Relaxed surfaces of CaFeMoSb2P6O24 (R3)

Miller indices refer to the conventional cell with roughly a = 8.3 Å, c = 22.7 Å. A slab's termination, or an adsorbate's site, needn't be the most stable one. Unless it was free, the lattice is the bulk crystal's, which may come from another functional.

A (01-12) slab (2 Ca, 2 Fe, 2 Mo, 48 O, 12 P and 4 Sb atoms, net moment 6 μB), relaxed in r2SCAN+U with the first 26 atoms held:
70
Lattice="8.3137 0 0 0 8.9647 0 0 0 27.2042" pbc="T T F"
O 1.269 0.456 11.519
O 1.514 6.717 11.653
O 6.822 0.25 11.844
Mo 4.157 3.572 11.824
Sb 0 7.963 11.767
O 7.062 6.474 12.038
P 5.349 0.374 12.329
P 7.137 4.933 12.316
O 5.047 1.825 12.468
O 5.723 4.63 12.797
O 8.156 4.646 13.454
O 3.153 4.108 13.62
Ca 4.157 6.358 13.591
O 5.131 8.551 13.613
O 0.222 8.037 13.701
O 2.669 8.075 14.364
O 3.248 1.834 14.778
P 1.255 7.754 14.829
P 2.938 3.3 14.893
O 1.292 6.205 15.121
Fe 4.157 0.199 15.369
O 1.464 3.435 15.364
Sb 0 4.74 15.407
O 6.779 5.98 15.475
O 7.008 3.289 15.595
O 4.67 7.171 15.789
O 7.155 7.946 7.561
O 4.473 2.766 7.747
Ca 7.816 0.961 8.276
O 6.903 3.173 8.447
O 7.842 5.741 8.599
P 5.457 2.678 8.829
P 7.169 7.083 8.797
Sb 4.322 8.489 9.166
O 5.792 1.228 9.325
Fe 8.313 4.111 9.437
O 2.697 0.902 9.485
O 5.818 6.941 9.488
O 2.841 7.034 9.534
O 0.661 2.207 9.775
O 8.106 7.968 9.794
O 1.716 4.833 9.929
O 4.976 3.505 10.104
P 1.819 1.531 10.535
P 2.409 6.02 10.559
O 7.528 4.113 11.141
O 4.462 8.635 11.251
O 2.521 2.57 11.407
O 3.588 5.527 11.428
O 5.777 1.182 15.72
O 3.874 4.063 15.897
O 0.817 8.576 16.028
P 6.47 2.2 16.568
P 5.873 6.663 16.571
O 3.404 0.276 17.115
O 7.625 1.444 17.332
O 6.662 7.782 17.25
O 0.14 4.834 17.358
O 5.459 5.623 17.624
O 5.642 2.826 17.683
O 2.522 5.503 17.814
Mo 0.098 8.718 17.793
O 2.776 2.578 17.916
Sb 4.056 4.13 17.87
O 0.692 7.06 18.318
P 3.036 1.078 18.371
P 1.094 5.481 18.424
O 1.496 0.642 18.653
O 3.873 0.918 19.554
O 0.899 4.986 19.775

A (01-12) slab (2 Ca, 2 Fe, 2 Mo, 48 O, 12 P and 4 Sb atoms, net moment 8 μB), relaxed in r2SCAN+U with the first 27 atoms held:
70
Lattice="8.3137 0 0 0 8.9647 0 0 0 27.1005" pbc="T T F"
O 1.269 8.166 11.409
O 1.514 5.463 11.543
Mo 4.157 2.317 11.714
Sb 0 6.708 11.657
O 6.822 7.96 11.734
O 7.062 5.219 11.927
P 7.137 3.678 12.206
P 5.349 8.084 12.218
O 5.047 0.57 12.358
O 5.723 3.375 12.687
O 8.156 3.391 13.344
O 3.153 2.854 13.51
Ca 4.157 5.103 13.481
O 5.131 7.296 13.503
O 0.222 6.782 13.591
O 2.669 6.82 14.253
O 3.248 0.58 14.668
P 1.255 6.499 14.719
P 2.938 2.045 14.783
O 1.292 4.95 15.01
O 1.464 2.181 15.254
Sb 0 3.485 15.296
Fe 4.157 7.909 15.259
O 6.779 4.726 15.365
O 7.008 2.034 15.485
O 4.67 5.916 15.679
O 5.802 8.861 15.745
O 4.483 1.388 7.659
O 8.063 4.477 8.134
O 6.808 2.106 8.432
P 5.464 1.42 8.753
P 7.274 5.443 8.906
O 5.821 5.448 9.036
Sb 4.297 7.491 9.078
Fe 0.073 2.639 9.277
O 5.741 0.032 9.394
O 2.843 5.839 9.43
O 2.746 8.692 9.421
O 8.064 6.51 9.646
O 0.628 0.893 9.668
O 1.672 3.628 9.782
O 4.88 2.305 9.986
P 1.788 0.305 10.441
P 2.413 4.792 10.412
O 7.535 2.95 10.975
O 4.49 7.339 11.144
O 2.472 1.336 11.339
O 3.571 4.274 11.304
O 3.859 2.737 15.866
O 0.809 7.171 15.996
P 5.86 5.385 16.44
P 6.581 0.927 16.482
O 7.888 0.252 17.024
O 3.461 7.981 17.025
O 6.669 6.553 17.072
O 0.188 3.468 17.277
O 5.515 4.41 17.536
O 5.919 1.566 17.699
O 2.514 4.404 17.715
O 2.508 1.236 17.86
Sb 4.083 2.868 17.9
Mo 8.194 7.376 17.886
P 2.971 8.746 18.24
P 1.13 4.256 18.298
O 0.482 5.662 18.454
O 1.47 8.176 18.523
Ca 0.35 1.439 18.845
O 7.357 7.95 19.232
O 3.765 8.667 19.47
O 1.006 3.448 19.555

A (10-14) slab (3 Ca, 3 Fe, 3 Mo, 72 O, 18 P and 6 Sb atoms, net moment 10 μB), relaxed in r2SCAN+U with the first 37 atoms held:
105
Lattice="8.3137 0 0 0 12.2263 0 0 0 28.4352" pbc="T T F"
O 7.31 1.633 11.969
O 5.131 7.736 12.008
O 8.051 3.896 12.288
O 0.836 10.132 12.271
Mo 0 12.019 12.318
Sb 0 5.839 12.403
O 0.222 7.77 12.527
O 2.669 8.433 12.558
O 5.621 3.299 12.817
P 7.095 2.817 12.904
P 1.255 8.863 12.925
O 2.851 3.514 12.987
O 6.588 11.343 13.226
O 1.514 5.597 13.63
O 4.67 9.759 13.603
O 7.062 5.955 13.912
O 0.891 0.253 14.122
P 2.396 4.417 14.166
Ca 4.157 7.488 14.186
P 5.866 10.485 14.204
O 7.405 2.552 14.349
O 1.292 8.994 14.495
O 3.594 5.156 14.747
O 6.779 9.324 14.756
O 1.645 3.554 15.139
O 5.426 11.395 15.386
P 7.137 6.075 15.473
O 2.665 11.697 15.625
P 1.192 12.192 15.551
O 5.723 6.521 15.824
O 8.156 7.177 15.875
Fe 0 2.972 16.037
Sb 0 9.128 15.983
O 7.577 4.789 16.114
O 0.242 11.082 16.142
O 3.153 7.286 16.427
O 0.974 1.163 16.467
O 3.518 7.954 7.667
Sb 4.176 0.077 7.919
O 6.499 2.718 7.893
O 4.844 4.646 7.85
O 1.814 9.788 7.965
O 4.026 2.313 8.234
O 4.296 10.277 8.18
Mo 3.72 6.194 8.257
P 5.204 3.237 8.42
P 3.108 9.328 8.471
O 7.172 10.251 8.527
O 1.998 5.473 8.581
O 5.748 0.067 9.185
O 2.885 0.219 9.472
O 0.378 3.736 9.453
Ca 7.59 1.768 9.596
P 6.548 10.941 9.646
O 4.99 6.679 9.686
P 1.495 4.622 9.814
O 5.46 3.412 10.021
O 3.197 8.916 9.959
O 2.738 3.814 10.249
O 7.618 11.751 10.538
O 5.726 10.169 10.671
O 1.212 5.718 10.882
P 2.952 0.365 11.002
O 6.815 6.046 11.167
P 5.337 6.505 11.157
O 1.525 0.766 11.443
O 3.926 1.523 11.411
Sb 4.168 3.453 11.521
Fe 4.137 9.545 11.503
O 3.412 11.349 11.706
O 4.408 5.417 11.783
O 3.888 9.582 16.625
O 4.957 3.686 16.768
Mo 4.154 5.461 16.864
Sb 4.162 11.549 16.878
O 4.378 1.286 16.975
O 6.808 1.988 16.979
O 1.475 8.959 17.242
P 2.951 8.542 17.287
P 5.419 2.357 17.433
O 2.564 4.748 17.544
O 7.061 9.237 17.467
O 0.615 3.249 17.951
O 5.686 11.307 18.038
O 4.844 6.073 18.371
O 2.892 11.549 18.388
P 6.759 10.305 18.585
P 1.747 3.971 18.695
O 3.31 8.322 18.724
Ca 0.554 0.922 18.752
O 5.45 2.55 18.959
O 7.93 11.11 19.004
O 2.651 2.712 19.118
O 6.094 9.484 19.691
O 1.436 4.872 19.796
O 6.708 5.639 20.021
P 3.11 11.772 19.986
O 4.304 0.487 20.136
P 5.266 5.847 20.057
Fe 4.4 8.866 20.16
O 4.327 4.701 20.383
O 1.827 0.159 20.452
Sb 4.118 2.595 20.483
O 3.443 10.412 20.622
O 4.726 7.12 20.73

A (10-11) slab (2 Ca, 2 Fe, 2 Mo, 48 O, 12 P and 4 Sb atoms, net moment 6 μB), relaxed in r2SCAN+U with the first 28 atoms held:
70
Lattice="8.3137 0 0 -4.1568 7.9427 0 0 0 28.5411" pbc="T T F"
O 5.426 0.377 11.911
P -1.219 4.789 11.904
O -0.263 6.028 12
O -2.693 5.237 12.103
O 2.665 0.493 12.278
O 2.851 5.32 12.364
O -3.914 7.636 12.36
P 1.192 0.944 12.494
O -0.908 3.759 12.952
Sb 0 7.572 13.186
P 2.396 5.405 13.847
O 0.974 1.42 13.924
O 1.514 6.683 14.066
O 1.645 4.144 14.168
O 4.379 1.157 14.373
O -1.251 6.821 14.5
Fe 0 3.159 14.584
O 3.594 5.691 14.743
O 6.826 1.689 14.771
P 5.412 1.838 15.316
O 4.992 3.256 15.486
Ca 4.157 7.936 15.588
O -0.736 4.62 15.668
P -1.177 6.043 15.859
O 0.513 2.199 16.38
O -2.591 6.216 16.4
Mo 4.157 4.79 16.585
O 5.449 1.066 16.689
O 4.227 7.155 7.688
O -1.496 7.379 7.94
O 2.116 5.293 8.001
O 3.406 3.094 8.062
O -0.409 3.349 8.164
Fe 3.417 1.259 8.48
P -2.944 7.57 8.484
O 1.257 1.191 8.838
P 2.778 4.245 8.835
Ca 0.067 5.81 8.765
O 4.726 0.122 9.498
Mo 0.07 2.621 9.61
O 1.668 3.748 9.829
O 3.938 4.692 9.816
O -2.812 6.904 9.934
O 6.728 1.53 10.111
O 2.59 6.961 10.281
P 5.913 0.303 10.439
O -0.965 4.287 10.481
Sb 4.163 6.114 11.115
O 0.82 1.959 11.459
O -0.161 6.733 16.791
O 2.485 3.67 16.905
O 2.604 1.134 17.065
P 1.725 2.425 17.286
O 3.185 6.419 17.269
Sb 4.18 0.347 17.994
O 4.987 4.185 18.16
O 8.026 0.272 18.718
O 6.713 2.589 18.732
O 1.298 2.513 18.765
P 2.98 6.913 18.767
O 1.484 7.398 18.897
O 4.297 1.933 19.121
O -1.24 7.416 19.239
P 5.356 3.124 19.278
O 3.325 5.949 19.801
Sb -0.156 1.836 19.953
O 5.378 3.647 20.638
P -1.545 7.467 20.746
O 1.494 0.431 21.066
O -0.747 6.663 21.645

A (0001) slab (2 Ca, 2 Fe, 2 Mo, 48 O, 12 P and 4 Sb atoms, net moment 4 μB), relaxed in r2SCAN+U with the first 36 atoms held:
70
Lattice="8.3137 0 0 -4.1568 7.1999 0 0 0 31.1137" pbc="T T F"
Ca 0 4.8 11.76
Sb 0 0 12.139
O 4.399 0.768 12.45
O 2.622 3.006 12.45
O 5.449 3.426 12.45
O 6.822 0.604 13.237
O 1.269 0.99 13.237
O 4.379 5.606 13.237
P 5.349 0.262 13.601
P 1.709 2.436 13.601
O 0.513 3.379 13.624
P 5.412 4.501 13.601
O -1.487 5.066 13.624
O 0.974 5.955 13.624
O 5.047 0.921 14.901
O 2.431 2.368 14.901
O 4.992 3.911 14.901
Fe 0 4.8 15.081
Mo 4.157 2.4 16.032
O -0.736 3.326 16.147
O 1.645 4.899 16.147
O -0.908 6.175 16.147
O 3.153 1.171 17.447
O 5.723 2.145 17.447
P -1.177 2.713 17.445
O 3.594 3.884 17.447
P 2.396 4.824 17.445
P -1.219 6.863 17.445
O -0.158 1.599 17.812
O 2.851 6.264 17.812
O -2.693 6.537 17.812
O -1.251 3.774 18.597
O 1.514 4.229 18.597
O -0.263 6.397 18.597
Sb 0 0 18.937
Ca 4.157 2.4 19.331
O 1.842 0.02 8.571
O 7.376 1.586 8.571
O 3.253 5.595 8.571
Fe 0 0 8.891
P 2.591 0.004 9.929
P 7.015 2.242 9.929
P 2.865 4.954 9.929
O -1.186 3.697 10.084
O 1.548 4.325 10.084
O -0.363 6.378 10.084
O 2.819 1.507 10.266
O 5.6 1.688 10.266
O 4.052 4.005 10.266
O -0.232 1.518 10.889
O 2.959 6.24 10.889
O -2.726 6.642 10.889
Sb 4.157 2.4 11.372
Sb 0 4.8 19.695
O 6.817 0.576 20.1
O 1.247 1.009 20.1
O 4.407 5.615 20.1
O 0.11 3.19 20.816
O -1.45 5.509 20.816
O 1.339 5.701 20.816
O 4.485 0.813 20.971
O 2.618 2.909 20.971
O 5.367 3.478 20.971
P 5.716 0.017 21.079
P 1.314 2.241 21.079
P 5.441 4.941 21.079
O 6.389 0.044 22.504
O 1 1.645 22.504
O 5.081 5.511 22.504
Mo 0 0 22.734
